Relaxed structures from a DFT study of Cl substituting for Si at the Σ3 (112)[1-10] symmetric tilt grain boundary in fluorite CoSi2

They can include metastable forms and reference structures, such as a clean host or a free molecule. Learned potentials proposed many of the starting structures, and made any amorphous part.

A slab (1 Cl, 66 Co and 131 Si atoms), relaxed in r2SCAN with the first 27 atoms held:
198
Lattice="11.276 0 0 0 9.2068 0 0 0 36.63" pbc="T T F"
Si 0.942 2.056 15.955
Si 4.701 2.056 15.955
Si 8.459 2.056 15.955
Co 0.942 4.343 16.138
Co 4.701 4.343 16.138
Co 8.459 4.343 16.138
Si 0.942 6.712 16.061
Si 4.701 6.712 16.061
Si 8.459 6.712 16.061
Si 2.821 5.323 17.182
Si 6.58 5.323 17.182
Si 10.339 5.323 17.182
Co 2.821 7.716 17.198
Co 6.58 7.716 17.198
Co 10.339 7.716 17.198
Si 2.821 0.9 17.333
Si 6.58 0.9 17.333
Si 10.339 0.9 17.333
Si 0.942 2.677 18.299
Si 4.701 2.677 18.299
Si 8.459 2.677 18.299
Co 0.942 4.953 18.475
Co 4.701 4.953 18.475
Co 8.459 4.953 18.475
Si 0.942 7.269 18.515
Si 4.701 7.269 18.515
Si 8.459 7.269 18.515
Cl 1.126 8.817 5.471
Co 6.603 4.212 6.457
Co 10.296 4.172 6.486
Si 6.577 6.457 6.54
Si 10.271 6.386 6.551
Si 0.852 5.009 7.407
Si 4.78 5.007 7.388
Co 0.939 7.264 7.364
Co 8.455 7.313 7.405
Si 8.454 0.386 7.526
Si 0.934 0.459 7.484
Si 8.437 4.979 7.466
Co 4.66 7.265 7.497
Si 4.708 0.369 7.565
Co 2.835 5.696 8.437
Si 2.785 8.145 8.448
Si 10.364 8.126 8.442
Co 2.8 1.206 8.474
Co 6.578 1.216 8.471
Co 10.351 1.224 8.456
Si 2.818 3.386 8.506
Si 6.559 8.112 8.468
Si 6.575 3.475 8.559
Si 10.339 3.475 8.585
Si 0.868 6.595 9.547
Si 0.94 1.99 9.631
Si 4.695 1.961 9.602
Si 8.461 1.96 9.6
Co 0.988 4.302 9.583
Co 4.655 4.284 9.582
Co 8.456 4.265 9.647
Si 4.775 6.57 9.631
Si 8.464 6.557 9.565
Si 2.817 0.411 10.633
Si 6.587 0.452 10.645
Si 10.336 0.452 10.632
Co 2.81 7.277 10.59
Co 6.605 7.348 10.646
Co 10.33 7.354 10.626
Si 6.566 5.021 10.675
Si 10.354 5.034 10.672
Si 2.821 4.981 10.761
Si 0.948 8.105 11.71
Si 4.69 8.102 11.711
Si 8.468 8.117 11.725
Co 0.946 1.185 11.772
Co 4.694 1.181 11.764
Co 8.462 1.198 11.774
Si 0.946 3.492 11.768
Si 4.698 3.483 11.764
Si 8.459 3.485 11.793
Si 2.82 6.548 12.803
Si 6.583 6.553 12.812
Si 10.337 6.558 12.8
Si 2.821 1.944 12.872
Si 6.574 1.947 12.863
Si 10.344 1.95 12.866
Co 2.825 4.233 12.89
Co 6.572 4.246 12.853
Co 10.346 4.251 12.852
Si 0.942 0.434 13.918
Si 4.699 0.434 13.914
Si 8.46 0.436 13.918
Si 0.944 5.034 13.929
Si 4.7 5.033 13.93
Si 8.46 5.033 13.921
Co 0.947 7.328 13.875
Co 4.695 7.327 13.875
Co 8.462 7.329 13.889
Si 2.822 8.104 14.91
Si 6.577 8.106 14.906
Si 10.344 8.106 14.907
Si 2.821 3.568 15.039
Si 6.579 3.575 15.02
Si 10.338 3.576 15.019
Co 2.822 1.173 15.102
Co 6.58 1.179 15.098
Co 10.339 1.179 15.1
Co 2.821 1.868 19.336
Co 6.58 1.868 19.337
Co 10.339 1.868 19.337
Si 2.821 8.74 19.43
Si 6.58 8.74 19.43
Si 10.339 8.74 19.43
Si 2.821 4.192 19.541
Si 6.58 4.192 19.542
Si 10.338 4.192 19.541
Si 0.942 1.146 20.529
Si 4.7 1.146 20.529
Si 8.459 1.147 20.529
Si 0.942 5.734 20.593
Si 4.701 5.734 20.593
Si 8.459 5.733 20.593
Co 0.941 8.069 20.587
Co 4.7 8.07 20.587
Co 8.459 8.069 20.587
Si 2.822 2.645 21.592
Si 6.581 2.645 21.592
Si 10.339 2.644 21.592
Co 2.821 4.963 21.675
Co 6.579 4.963 21.675
Co 10.338 4.963 21.675
Si 2.821 7.269 21.682
Si 6.579 7.269 21.681
Si 10.338 7.269 21.681
Co 0.942 1.9 22.688
Co 4.701 1.9 22.688
Co 8.459 1.9 22.688
Si 0.941 4.193 22.744
Si 4.699 4.193 22.744
Si 8.458 4.193 22.744
Si 0.942 8.809 22.757
Si 4.701 8.809 22.757
Si 8.46 8.809 22.756
Si 2.82 1.142 23.799
Si 6.579 1.142 23.799
Si 10.337 1.142 23.799
Si 2.823 5.733 23.842
Si 6.582 5.733 23.842
Si 10.341 5.733 23.842
Co 2.821 8.043 23.847
Co 6.58 8.043 23.846
Co 10.338 8.043 23.847
Si 0.944 2.655 24.879
Si 4.702 2.655 24.879
Si 8.461 2.655 24.879
Co 0.944 4.95 24.911
Co 4.703 4.95 24.911
Co 8.462 4.95 24.911
Si 0.941 7.252 24.913
Si 4.7 7.252 24.913
Si 8.459 7.252 24.913
Co 2.823 1.886 25.983
Co 6.581 1.886 25.983
Co 10.34 1.886 25.983
Si 2.823 4.196 26.006
Si 6.582 4.195 26.006
Si 10.34 4.195 26.006
Si 2.821 8.789 26.012
Si 6.58 8.789 26.012
Si 10.339 8.789 26.012
Si 0.943 1.136 27.055
Si 4.701 1.136 27.055
Si 8.46 1.136 27.055
Si 0.946 5.713 27.058
Si 4.705 5.713 27.058
Si 8.463 5.713 27.058
Co 0.94 8.014 27.099
Co 4.699 8.014 27.099
Co 8.457 8.014 27.099
Si 2.825 2.678 28.142
Si 6.584 2.678 28.142
Si 10.342 2.678 28.142
Co 2.825 4.984 28.183
Co 6.584 4.984 28.183
Co 10.342 4.984 28.183
Si 2.819 7.226 28.188
Si 6.578 7.226 28.188
Si 10.336 7.226 28.188
Si 0.945 4.135 29.139
Si 4.704 4.135 29.139
Si 8.463 4.135 29.139
Si 0.949 8.848 29.145
Si 4.708 8.848 29.146
Si 8.466 8.848 29.146
Co 0.947 1.868 29.246
Co 4.705 1.868 29.246
Co 8.464 1.868 29.246
Si 2.827 1.103 30.135
Si 6.585 1.103 30.135
Si 10.344 1.103 30.135

A slab (66 Co and 132 Si atoms), relaxed in r2SCAN with the first 27 atoms held:
198
Lattice="11.276 0 0 0 9.2068 0 0 0 36.63" pbc="T T F"
Si 0.942 2.056 15.955
Si 4.701 2.056 15.955
Si 8.459 2.056 15.955
Co 0.942 4.343 16.138
Co 4.701 4.343 16.138
Co 8.459 4.343 16.138
Si 0.942 6.712 16.061
Si 4.701 6.712 16.061
Si 8.459 6.712 16.061
Si 2.821 5.323 17.182
Si 6.58 5.323 17.182
Si 10.339 5.323 17.182
Co 2.821 7.716 17.198
Co 6.58 7.716 17.198
Co 10.339 7.716 17.198
Si 2.821 0.9 17.333
Si 6.58 0.9 17.333
Si 10.339 0.9 17.333
Si 0.942 2.677 18.299
Si 4.701 2.677 18.299
Si 8.459 2.677 18.299
Co 0.942 4.953 18.475
Co 4.701 4.953 18.475
Co 8.459 4.953 18.475
Si 0.942 7.269 18.515
Si 4.701 7.269 18.515
Si 8.459 7.269 18.515
Si 2.821 8.72 6.315
Co 6.605 4.279 6.449
Co 10.316 4.278 6.45
Si 6.572 6.511 6.526
Si 10.346 6.51 6.528
Si 0.854 5.057 7.406
Si 4.79 5.059 7.407
Co 1.046 7.335 7.406
Co 4.596 7.334 7.405
Co 8.459 7.352 7.39
Si 8.458 0.407 7.514
Si 0.878 0.454 7.482
Si 4.762 0.453 7.484
Si 8.46 5.032 7.454
Co 2.82 1.176 8.413
Co 6.584 1.242 8.441
Co 10.332 1.242 8.441
Co 2.82 5.68 8.448
Si 2.819 3.376 8.533
Si 6.581 3.505 8.539
Si 10.334 3.505 8.54
Si 6.546 8.131 8.452
Si 10.371 8.131 8.453
Si 2.822 8.116 8.637
Si 0.947 1.97 9.595
Si 4.693 1.969 9.594
Si 8.458 1.978 9.593
Co 0.986 4.294 9.571
Co 4.655 4.293 9.57
Co 8.458 4.281 9.63
Si 0.879 6.589 9.59
Si 4.764 6.589 9.591
Si 8.46 6.573 9.552
Si 2.821 0.438 10.642
Si 6.588 0.464 10.624
Si 10.332 0.463 10.623
Co 6.592 7.358 10.621
Co 10.328 7.357 10.621
Si 6.566 5.032 10.667
Si 10.351 5.032 10.667
Co 2.822 7.268 10.654
Si 2.821 4.973 10.769
Si 0.94 8.105 11.733
Si 4.702 8.105 11.733
Si 8.459 8.12 11.717
Co 0.947 1.188 11.753
Co 4.695 1.189 11.753
Co 8.46 1.204 11.763
Si 0.944 3.49 11.758
Si 4.698 3.491 11.758
Si 8.458 3.496 11.779
Co 6.572 4.254 12.847
Co 10.347 4.254 12.846
Si 2.821 6.539 12.831
Si 6.581 6.563 12.798
Si 10.336 6.563 12.797
Si 2.82 1.944 12.874
Si 6.575 1.953 12.856
Si 10.343 1.952 12.856
Co 2.821 4.226 12.893
Si 0.941 0.437 13.908
Si 4.702 0.437 13.908
Si 8.459 0.441 13.909
Si 0.941 5.032 13.931
Si 4.7 5.032 13.931
Si 8.459 5.037 13.917
Co 0.942 7.326 13.887
Co 4.7 7.327 13.887
Co 8.459 7.332 13.884
Si 2.822 8.103 14.911
Si 6.581 8.108 14.907
Si 10.338 8.108 14.907
Si 2.821 3.567 15.04
Si 6.58 3.577 15.015
Si 10.338 3.578 15.015
Co 2.821 1.168 15.103
Co 6.579 1.182 15.095
Co 10.34 1.181 15.095
Co 2.821 1.868 19.336
Co 6.58 1.868 19.337
Co 10.339 1.868 19.337
Si 2.821 8.741 19.431
Si 6.579 8.74 19.431
Si 10.338 8.74 19.431
Si 2.821 4.191 19.54
Si 6.58 4.192 19.541
Si 10.338 4.192 19.541
Si 0.942 1.146 20.528
Si 4.7 1.146 20.528
Si 8.459 1.146 20.529
Si 0.941 5.734 20.593
Si 4.701 5.734 20.593
Si 8.459 5.733 20.593
Co 0.941 8.069 20.587
Co 4.7 8.069 20.587
Co 8.458 8.069 20.587
Si 2.822 2.644 21.592
Si 6.581 2.644 21.592
Si 10.339 2.644 21.592
Co 2.82 4.964 21.673
Co 6.579 4.963 21.675
Co 10.338 4.963 21.675
Si 2.821 7.269 21.681
Si 6.579 7.269 21.681
Si 10.338 7.269 21.681
Co 0.942 1.899 22.687
Co 4.701 1.9 22.687
Co 8.459 1.899 22.688
Si 0.941 4.193 22.744
Si 4.699 4.193 22.744
Si 8.458 4.192 22.744
Si 0.942 8.808 22.757
Si 4.701 8.808 22.756
Si 8.46 8.808 22.756
Si 2.82 1.141 23.799
Si 6.579 1.142 23.799
Si 10.337 1.142 23.799
Si 2.823 5.732 23.841
Si 6.582 5.732 23.841
Si 10.341 5.732 23.841
Co 2.821 8.043 23.846
Co 6.58 8.043 23.846
Co 10.338 8.043 23.846
Si 0.943 2.655 24.878
Si 4.702 2.655 24.878
Si 8.461 2.655 24.879
Co 0.944 4.949 24.91
Co 4.703 4.949 24.91
Co 8.461 4.95 24.91
Si 0.941 7.251 24.913
Si 4.7 7.251 24.913
Si 8.458 7.251 24.913
Co 2.822 1.886 25.982
Co 6.581 1.886 25.983
Co 10.34 1.886 25.983
Si 2.823 4.195 26.006
Si 6.581 4.195 26.006
Si 10.34 4.195 26.006
Si 2.821 8.789 26.011
Si 6.58 8.789 26.012
Si 10.338 8.789 26.012
Si 0.942 1.136 27.055
Si 4.701 1.136 27.055
Si 8.46 1.136 27.055
Si 0.946 5.713 27.057
Si 4.704 5.713 27.057
Si 8.463 5.713 27.057
Co 0.94 8.014 27.099
Co 4.698 8.014 27.099
Co 8.457 8.014 27.099
Si 2.825 2.677 28.141
Si 6.584 2.678 28.141
Si 10.342 2.678 28.141
Co 2.825 4.984 28.183
Co 6.584 4.984 28.183
Co 10.342 4.984 28.183
Si 2.818 7.226 28.188
Si 6.577 7.226 28.188
Si 10.336 7.226 28.188
Si 0.945 4.135 29.139
Si 4.704 4.135 29.139
Si 8.463 4.135 29.139
Si 0.949 8.848 29.145
Si 4.708 8.848 29.145
Si 8.466 8.848 29.145
Co 0.947 1.868 29.245
Co 4.705 1.868 29.245
Co 8.464 1.868 29.245
Si 2.827 1.103 30.135
Si 6.586 1.103 30.135
Si 10.344 1.103 30.135
